Relaxed crystal structures

Mo3S4 (P63/m), no spin, relaxed in r2SCAN:
{"group": "P6_3/m", "cell": {"a": 9.59, "c": 3.237}, "sites": [["Mo", "6h", 0.4896, 0.1101, 0.25], ["S", "2c", "1/3", "2/3", 0.25], ["S", "6h", 0.3492, 0.2936, 0.25]]}

Mo3S4 (P-1), relaxed in r2SCAN:
{"group": "P-1", "cell": {"a": 6.862, "b": 6.4, "c": 6.977, "alpha": 103.5, "beta": 122.54, "gamma": 61.89}, "sites": [["Mo", "2i", -0.0041, 0.2196, 0.0016], ["Mo", "2i", 0.2063, 0.7913, 0.5141], ["Mo", "2i", 0.1956, 0.2665, 0.5189], ["S", "2i", 0.6828, 0.0846, 0.7151], ["S", "2i", 0.7079, 0.5809, 0.731], ["S", "2i", 0.7681, 0.416, 0.2213], ["S", "2i", 0.7755, 0.9186, 0.2057]]}

Mo3S4 (P-1), relaxed in r2SCAN:
{"group": "P-1", "cell": {"a": 6.831, "b": 6.36, "c": 6.996, "alpha": 76.96, "beta": 108.67, "gamma": 62.09}, "sites": [["Mo", "1a", 0, 0, 0], ["Mo", "1c", 0, 0.5, 0], ["Mo", "2i", 0.2062, 0.7828, 0.5163], ["Mo", "2i", 0.1973, 0.2583, 0.5163], ["S", "2i", 0.6977, 0.4733, 0.7199], ["S", "2i", 0.6925, 0.9709, 0.723], ["S", "2i", 0.7784, 0.0597, 0.2093], ["S", "2i", 0.7688, 0.5591, 0.2193]]}

Mo3S4 (P21/m), relaxed in r2SCAN:
{"group": "P2_1/m", "cell": {"a": 8.463, "b": 3.186, "c": 8.615, "beta": 94.3}, "sites": [["Mo", "2e", 0.1003, 0.25, 0.1073], ["Mo", "2e", 0.8933, 0.25, 0.4135], ["Mo", "2e", 0.6023, 0.75, 0.1063], ["S", "2e", 0.1746, 0.25, 0.3989], ["S", "2e", 0.8972, 0.75, 0.1782], ["S", "2e", 0.677, 0.25, 0.9028], ["S", "2e", 0.3972, 0.75, 0.6804]]}

Mo3S4 (P-1), relaxed in r2SCAN:
{"group": "P-1", "cell": {"a": 6.056, "b": 6.396, "c": 6.978, "alpha": 103.33, "beta": 119.26, "gamma": 89.82}, "sites": [["Mo", "2i", -0.0001, 0.2831, 0.0012], ["Mo", "2i", 0.2037, 0.8926, 0.5198], ["Mo", "2i", 0.1959, 0.3665, 0.5116], ["S", "2i", 0.6877, 0.4251, 0.7101], ["S", "2i", 0.7041, 0.9372, 0.7365], ["S", "2i", 0.7657, 0.3083, 0.2173], ["S", "2i", 0.7752, 0.7965, 0.2076]]}

Mo3S4 (Pbam), relaxed in r2SCAN:
{"group": "Pbam", "cell": {"a": 11.413, "b": 6.149, "c": 3.19}, "sites": [["Mo", "2a", 0, 0, 0], ["Mo", "4h", 0.2341, 0.0085, 0.5], ["S", "4g", 0.159, 0.2691, 0], ["S", "4h", 0.9153, 0.2618, 0.5]]}

Mo3S4 (Fmm2), no spin, relaxed in r2SCAN:
{"group": "Fmm2", "cell": {"a": 3.175, "b": 30.197, "c": 5.426}, "sites": [["Mo", "4a", 0, 0, 0], ["Mo", "8c", 0, 0.2147, 0.004], ["S", "8c", 0, 0.0517, 0.3341], ["S", "8c", 0, 0.1638, 0.6811]]}

Mo3S4 (Cm), relaxed in r2SCAN:
{"group": "Cm", "cell": {"a": 5.359, "b": 3.131, "c": 15.309, "beta": 95.27}, "sites": [["Mo", "2a", 0, 0, 0], ["Mo", "2a", 0.2195, 0, 0.5737], ["Mo", "2a", 0.4505, 0, 0.149], ["S", "2a", 0.1427, 0, 0.2506], ["S", "2a", 0.3078, 0, 0.8983], ["S", "2a", 0.8583, 0, 0.4704], ["S", "2a", 0.9126, 0, 0.6771]]}

Mo3S4 (Amm2), relaxed in r2SCAN:
{"group": "Amm2", "cell": {"a": 30.232, "b": 3.18, "c": 5.386}, "sites": [["Mo", "2a", 0, 0, 0.4958], ["Mo", "4c", 0.0689, 0, 0.0088], ["S", "4c", 0.1202, 0, 0.6803], ["S", "4c", 0.2321, 0, 0.013], ["Mo", "4c", 0.2839, 0, 0.6783], ["S", "4c", 0.3357, 0, 0.0129], ["S", "4c", 0.4482, 0, 0.6754], ["Mo", "2b", 0.5, 0, 0.01]]}
